Relaxed structures from a DFT study of acetylacetone (enol) adsorbed on bare α-MoO3(010)

They can include metastable forms and reference structures, such as a clean host or a free molecule. Learned potentials proposed many of the starting structures, and made any amorphous part.

A slab (C5H8Mo18O56), relaxed in r2SCAN+rVV10 with the first 27 atoms held:
87
Lattice="11.0355 0 0 0 11.7096 0 0 0 27" pbc="T T F"
O 2.753 3.767 5
O 6.432 3.767 5
O 10.111 3.767 5
O 2.753 7.671 5
O 6.432 7.671 5
O 10.111 7.671 5
O 2.753 11.574 5
O 6.432 11.574 5
O 10.111 11.574 5
Mo 2.754 3.602 6.657
Mo 6.432 3.602 6.657
Mo 10.111 3.602 6.657
Mo 2.754 7.505 6.657
Mo 6.432 7.505 6.657
Mo 10.111 7.505 6.657
Mo 2.754 11.409 6.657
Mo 6.432 11.409 6.657
Mo 10.111 11.409 6.657
O 2.754 1.868 6.876
O 6.432 1.868 6.876
O 10.111 1.868 6.876
O 2.754 5.771 6.876
O 6.432 5.771 6.876
O 10.111 5.771 6.876
O 2.754 9.674 6.876
O 6.432 9.674 6.876
O 10.111 9.674 6.876
O 0.914 0.006 7.204
O 8.272 0 7.196
O 0.913 3.887 7.196
O 4.593 3.899 7.193
O 8.274 3.895 7.198
O 0.915 7.808 7.181
O 4.594 7.804 7.193
O 8.27 7.803 7.19
O 4.592 11.707 7.192
O 10.108 0.005 9.023
O 2.755 3.897 9.031
O 6.431 3.897 9.024
O 2.76 7.797 9.021
O 6.431 7.798 9.029
O 10.105 7.795 9.018
O 2.755 11.706 9.024
O 6.43 11.705 9.022
O 10.114 3.893 9.075
O 0.911 5.943 9.248
O 4.594 2.025 9.347
O 4.593 5.929 9.345
O 8.274 5.928 9.332
O 0.912 9.814 9.285
O 4.593 9.832 9.339
O 8.273 9.827 9.322
O 8.261 2.028 9.381
O 0.926 2.028 9.485
Mo 0.914 8.089 9.54
Mo 0.912 0.278 9.57
Mo 4.59 0.291 9.565
Mo 8.27 0.29 9.563
Mo 0.921 4.224 9.577
Mo 4.595 4.194 9.568
Mo 8.268 4.196 9.586
Mo 4.593 8.097 9.563
Mo 8.272 8.095 9.557
O 4.596 0.121 11.225
O 8.248 0.072 11.215
O 4.608 4.031 11.226
O 8.199 4.074 11.245
O 0.981 4.224 11.239
O 0.914 7.934 11.201
O 4.589 7.937 11.223
O 8.276 7.941 11.218
O 0.915 11.667 11.203
H 0.937 2.236 12.319
O 10.403 2.185 12.255
O 1.825 2.024 12.765
H 8.076 2.104 13.184
C 10.163 1.703 13.387
H 8.461 0.518 13.88
C 1.495 1.436 13.896
C 8.744 1.573 13.857
H 3.239 0.272 14.138
C 0.18 1.269 14.253
C 2.652 0.993 14.712
H 3.306 1.844 14.914
H 8.644 1.959 14.873
H 10.976 0.814 15.203
H 2.335 0.542 15.648

A slab (C5H8Mo18O56), relaxed in r2SCAN+rVV10 with the first 27 atoms held:
87
Lattice="11.0355 0 0 0 11.7096 0 0 0 27" pbc="T T F"
O 2.753 3.767 5
O 6.432 3.767 5
O 10.111 3.767 5
O 2.753 7.671 5
O 6.432 7.671 5
O 10.111 7.671 5
O 2.753 11.574 5
O 6.432 11.574 5
O 10.111 11.574 5
Mo 2.754 3.602 6.657
Mo 6.432 3.602 6.657
Mo 10.111 3.602 6.657
Mo 2.754 7.505 6.657
Mo 6.432 7.505 6.657
Mo 10.111 7.505 6.657
Mo 2.754 11.409 6.657
Mo 6.432 11.409 6.657
Mo 10.111 11.409 6.657
O 2.754 1.868 6.876
O 6.432 1.868 6.876
O 10.111 1.868 6.876
O 2.754 5.771 6.876
O 6.432 5.771 6.876
O 10.111 5.771 6.876
O 2.754 9.674 6.876
O 6.432 9.674 6.876
O 10.111 9.674 6.876
O 8.271 0.007 7.205
O 0.915 3.898 7.195
O 4.595 3.896 7.198
O 8.27 3.886 7.195
O 0.916 7.804 7.193
O 4.591 7.803 7.192
O 8.272 7.808 7.18
O 0.914 11.707 7.193
O 4.593 11.708 7.196
O 6.429 0.003 9.024
O 2.753 3.896 9.028
O 10.111 3.896 9.036
O 2.753 7.798 9.031
O 6.426 7.795 9.018
O 10.118 7.796 9.02
O 2.752 11.705 9.024
O 10.113 11.707 9.021
O 6.436 3.892 9.068
O 8.269 5.944 9.24
O 0.915 5.928 9.345
O 4.595 5.926 9.342
O 0.915 9.831 9.338
O 4.594 9.829 9.329
O 8.27 9.812 9.279
O 0.916 2.025 9.351
O 4.585 2.027 9.37
O 8.282 2.028 9.493
Mo 8.271 8.088 9.538
Mo 0.912 0.29 9.565
Mo 4.592 0.29 9.565
Mo 8.271 0.277 9.568
Mo 0.917 4.194 9.571
Mo 4.591 4.192 9.586
Mo 8.277 4.226 9.576
Mo 0.914 8.097 9.562
Mo 4.593 8.096 9.56
O 0.918 0.116 11.224
O 4.571 0.089 11.22
O 0.934 4.034 11.23
O 4.538 4.055 11.244
O 8.322 4.236 11.237
O 0.909 7.937 11.223
O 4.598 7.941 11.221
O 8.271 7.935 11.2
O 8.279 11.655 11.199
O 6.868 2.137 12.337
H 8.419 2.238 12.275
O 9.354 2.045 12.632
H 4.63 1.927 13.442
C 6.737 1.601 13.463
H 10.939 0.315 13.845
C 9.145 1.425 13.775
H 5.121 0.294 13.921
C 5.361 1.357 14.01
C 7.871 1.2 14.236
C 10.383 1.009 14.479
H 11.025 1.878 14.636
H 5.311 1.617 15.068
H 7.729 0.711 15.189
H 10.163 0.536 15.433

A slab (C5H8Mo18O56), relaxed in r2SCAN+rVV10 with the first 27 atoms held:
87
Lattice="11.0355 0 0 0 11.7096 0 0 0 27" pbc="T T F"
O 2.753 3.767 5
O 6.432 3.767 5
O 10.111 3.767 5
O 2.753 7.671 5
O 6.432 7.671 5
O 10.111 7.671 5
O 2.753 11.574 5
O 6.432 11.574 5
O 10.111 11.574 5
Mo 2.754 3.602 6.657
Mo 6.432 3.602 6.657
Mo 10.111 3.602 6.657
Mo 2.754 7.505 6.657
Mo 6.432 7.505 6.657
Mo 10.111 7.505 6.657
Mo 2.754 11.409 6.657
Mo 6.432 11.409 6.657
Mo 10.111 11.409 6.657
O 2.754 1.868 6.876
O 6.432 1.868 6.876
O 10.111 1.868 6.876
O 2.754 5.771 6.876
O 6.432 5.771 6.876
O 10.111 5.771 6.876
O 2.754 9.674 6.876
O 6.432 9.674 6.876
O 10.111 9.674 6.876
O 0.916 3.901 7.193
O 4.591 3.9 7.192
O 8.272 3.905 7.179
O 0.914 7.803 7.193
O 4.594 7.804 7.196
O 8.271 7.813 7.205
O 0.914 11.705 7.195
O 4.595 11.704 7.197
O 8.271 11.693 7.195
O 2.753 3.894 9.031
O 6.425 3.891 9.018
O 10.118 3.892 9.019
O 2.752 7.802 9.023
O 6.43 7.809 9.026
O 10.114 7.804 9.02
O 2.753 11.703 9.028
O 10.11 11.703 9.041
O 6.436 11.699 9.062
O 8.269 2.041 9.237
O 0.915 2.025 9.345
O 4.594 2.022 9.344
O 0.915 5.928 9.337
O 4.594 5.926 9.331
O 8.27 5.908 9.278
O 0.916 9.832 9.352
O 4.586 9.834 9.366
Mo 8.271 4.184 9.538
O 8.281 9.834 9.496
Mo 0.917 0.29 9.573
Mo 4.591 0.289 9.584
Mo 8.274 0.324 9.575
Mo 0.914 4.193 9.562
Mo 4.593 4.192 9.561
Mo 0.913 8.097 9.563
Mo 4.592 8.097 9.565
Mo 8.271 8.082 9.568
O 0.936 0.132 11.232
O 4.545 0.147 11.243
O 8.305 0.338 11.237
O 0.909 4.034 11.223
O 4.599 4.037 11.222
O 8.271 4.031 11.199
O 8.284 7.747 11.198
O 0.92 7.92 11.223
O 4.569 7.9 11.221
H 8.443 10.04 12.254
O 6.907 9.91 12.366
O 9.397 9.875 12.581
C 6.823 9.373 13.497
H 4.722 9.711 13.602
C 9.243 9.271 13.74
H 5.214 8.033 13.842
H 0.029 8.206 13.783
C 5.47 9.072 14.068
C 7.989 9.018 14.243
C 10.513 8.906 14.414
H 0.102 9.795 14.522
H 7.889 8.539 15.206
H 5.459 9.19 15.151
H 10.337 8.458 15.389

A slab (C5H8Mo18O56), relaxed in r2SCAN+rVV10 with the first 27 atoms held:
87
Lattice="11.0355 0 0 0 11.7096 0 0 0 27" pbc="T T F"
O 2.753 3.767 5
O 6.432 3.767 5
O 10.111 3.767 5
O 2.753 7.671 5
O 6.432 7.671 5
O 10.111 7.671 5
O 2.753 11.574 5
O 6.432 11.574 5
O 10.111 11.574 5
Mo 2.754 3.602 6.657
Mo 6.432 3.602 6.657
Mo 10.111 3.602 6.657
Mo 2.754 7.505 6.657
Mo 6.432 7.505 6.657
Mo 10.111 7.505 6.657
Mo 2.754 11.409 6.657
Mo 6.432 11.409 6.657
Mo 10.111 11.409 6.657
O 2.754 1.868 6.876
O 6.432 1.868 6.876
O 10.111 1.868 6.876
O 2.754 5.771 6.876
O 6.432 5.771 6.876
O 10.111 5.771 6.876
O 2.754 9.674 6.876
O 6.432 9.674 6.876
O 10.111 9.674 6.876
O 0.912 0.005 7.207
O 8.275 -0.001 7.198
O 0.914 3.888 7.195
O 4.592 3.899 7.197
O 8.271 3.894 7.195
O 0.915 7.806 7.183
O 4.594 7.803 7.193
O 8.27 7.806 7.19
O 4.593 11.707 7.186
O 2.75 3.898 9.047
O 6.431 3.897 9.032
O 10.11 3.891 9.047
O 2.76 7.794 9.021
O 6.431 7.798 9.026
O 10.106 7.796 9.017
O 2.761 11.708 9.006
O 6.43 11.707 9.014
O 10.11 0.001 9.054
O 4.594 2.031 9.346
O 0.912 5.938 9.262
O 4.594 5.926 9.345
O 8.273 5.928 9.308
O 0.915 9.813 9.29
O 4.593 9.832 9.338
O 8.271 9.828 9.336
O 8.262 2.03 9.388
O 0.926 2.027 9.472
Mo 0.914 8.088 9.543
Mo 0.922 0.277 9.57
Mo 4.595 0.294 9.559
Mo 8.268 0.291 9.579
Mo 0.909 4.216 9.578
Mo 4.591 4.192 9.574
Mo 8.268 4.199 9.571
Mo 4.593 8.098 9.561
Mo 8.272 8.095 9.555
O 4.6 0.121 11.216
O 8.195 0.082 11.229
O 4.603 4.037 11.235
O 8.244 4.096 11.234
O 0.906 4.193 11.241
O 0.912 7.932 11.204
O 4.591 7.933 11.221
O 8.275 7.92 11.214
O 0.993 11.674 11.203
O 10.353 1.918 12.266
H 0.888 1.901 12.389
O 1.752 2.126 12.87
H 7.983 2.023 13.076
C 10.062 2.409 13.382
C 8.627 2.5 13.81
H 8.336 3.547 13.921
C 1.368 2.727 13.976
C 0.038 2.88 14.277
H 3.089 3.913 14.269
H 8.5 2.023 14.784
C 2.485 3.198 14.832
H 3.136 2.358 15.081
H 10.79 3.347 15.21
H 2.123 3.666 15.744

A slab (C5H8Mo18O56), relaxed in r2SCAN+rVV10 with the first 27 atoms held:
87
Lattice="11.0355 0 0 0 11.7096 0 0 0 27" pbc="T T F"
O 2.753 3.767 5
O 6.432 3.767 5
O 10.111 3.767 5
O 2.753 7.671 5
O 6.432 7.671 5
O 10.111 7.671 5
O 2.753 11.574 5
O 6.432 11.574 5
O 10.111 11.574 5
Mo 2.754 3.602 6.657
Mo 6.432 3.602 6.657
Mo 10.111 3.602 6.657
Mo 2.754 7.505 6.657
Mo 6.432 7.505 6.657
Mo 10.111 7.505 6.657
Mo 2.754 11.409 6.657
Mo 6.432 11.409 6.657
Mo 10.111 11.409 6.657
O 2.754 1.868 6.876
O 6.432 1.868 6.876
O 10.111 1.868 6.876
O 2.754 5.771 6.876
O 6.432 5.771 6.876
O 10.111 5.771 6.876
O 2.754 9.674 6.876
O 6.432 9.674 6.876
O 10.111 9.674 6.876
O 0.915 3.899 7.192
O 4.593 3.896 7.192
O 8.271 3.897 7.192
O 0.915 7.802 7.195
O 4.593 7.804 7.195
O 8.273 7.802 7.192
O 0.916 11.703 7.197
O 4.592 11.704 7.209
O 8.27 11.703 7.193
O 2.754 3.9 9.025
O 6.432 3.899 9.025
O 10.11 3.901 9.027
O 2.753 7.806 9.027
O 6.435 7.807 9.018
O 10.112 7.808 9.033
O 2.757 11.707 9.039
O 6.426 11.707 9.026
O 10.11 11.707 9.028
O 0.915 2.023 9.337
O 4.592 2.019 9.345
O 8.27 2.019 9.348
O 0.915 5.93 9.349
O 4.594 5.928 9.325
O 8.271 5.929 9.347
O 8.27 9.831 9.344
O 0.919 9.832 9.357
O 4.59 9.829 9.377
Mo 0.909 0.286 9.566
Mo 4.594 0.284 9.561
Mo 8.27 0.281 9.569
Mo 0.914 4.189 9.566
Mo 4.593 4.192 9.56
Mo 8.271 4.189 9.567
Mo 0.916 8.089 9.571
Mo 4.596 8.082 9.56
Mo 8.272 8.09 9.567
O 0.899 0.139 11.228
O 4.61 0.132 11.235
O 8.26 0.12 11.228
O 0.915 4.023 11.223
O 4.594 4.037 11.219
O 8.27 4.029 11.225
O 0.924 7.93 11.232
O 4.617 7.883 11.215
O 8.264 7.934 11.227
H 2.616 10.118 12.195
H 4.893 10.693 12.787
H 6.502 7.812 13.308
O 5.068 9.904 13.322
C 2.676 10.073 13.287
H 2.703 11.105 13.648
C 3.907 9.338 13.688
H 1.777 9.586 13.655
C 6.399 7.665 14.384
C 3.867 8.162 14.358
H 2.892 7.782 14.63
H 7.058 6.871 14.725
C 4.975 7.297 14.719
H 6.664 8.613 14.854
O 4.747 6.236 15.29

A slab (C5H8Mo18O56), relaxed in r2SCAN+rVV10 with the first 27 atoms held:
87
Lattice="11.0355 0 0 0 11.7096 0 0 0 27" pbc="T T F"
O 2.753 3.767 5
O 6.432 3.767 5
O 10.111 3.767 5
O 2.753 7.671 5
O 6.432 7.671 5
O 10.111 7.671 5
O 2.753 11.574 5
O 6.432 11.574 5
O 10.111 11.574 5
Mo 2.754 3.602 6.657
Mo 6.432 3.602 6.657
Mo 10.111 3.602 6.657
Mo 2.754 7.505 6.657
Mo 6.432 7.505 6.657
Mo 10.111 7.505 6.657
Mo 2.754 11.409 6.657
Mo 6.432 11.409 6.657
Mo 10.111 11.409 6.657
O 2.754 1.868 6.876
O 6.432 1.868 6.876
O 10.111 1.868 6.876
O 2.754 5.771 6.876
O 6.432 5.771 6.876
O 10.111 5.771 6.876
O 2.754 9.674 6.876
O 6.432 9.674 6.876
O 10.111 9.674 6.876
O 0.915 3.898 7.192
O 4.593 3.896 7.192
O 8.271 3.897 7.192
O 0.915 7.802 7.195
O 4.593 7.804 7.196
O 8.272 7.801 7.192
O 0.916 11.702 7.197
O 4.592 11.703 7.209
O 8.27 11.703 7.192
O 2.754 3.901 9.023
O 6.432 3.9 9.023
O 10.111 3.901 9.027
O 2.754 7.807 9.026
O 6.434 7.808 9.018
O 10.112 7.809 9.032
O 2.759 11.707 9.035
O 6.426 11.708 9.023
O 10.11 11.708 9.03
O 0.917 2.02 9.341
O 4.591 2.018 9.345
O 8.27 2.017 9.349
O 4.594 5.926 9.326
O 8.271 5.927 9.348
O 8.269 9.829 9.346
O 0.915 5.928 9.351
O 0.92 9.829 9.357
O 4.59 9.826 9.381
Mo 0.911 0.281 9.567
Mo 4.594 0.282 9.557
Mo 8.27 0.276 9.569
Mo 0.914 4.185 9.566
Mo 4.593 4.189 9.559
Mo 8.271 4.184 9.568
Mo 0.916 8.084 9.571
Mo 4.596 8.077 9.561
Mo 8.272 8.086 9.568
O 0.907 0.132 11.23
O 4.611 0.131 11.234
O 8.258 0.118 11.228
O 0.916 4.02 11.225
O 4.593 4.034 11.219
O 8.269 4.026 11.227
O 0.924 7.929 11.233
O 4.611 7.878 11.217
O 8.264 7.932 11.229
H 2.641 10.065 12.187
H 4.92 10.697 12.708
H 6.55 7.831 13.293
O 5.111 9.933 13.277
C 2.717 10.069 13.279
H 2.732 11.116 13.593
C 3.968 9.375 13.691
H 1.832 9.584 13.681
C 6.494 7.758 14.38
C 3.957 8.233 14.423
H 7.172 6.991 14.746
H 2.995 7.856 14.741
C 5.086 7.411 14.794
H 6.771 8.736 14.775
O 4.898 6.387 15.448
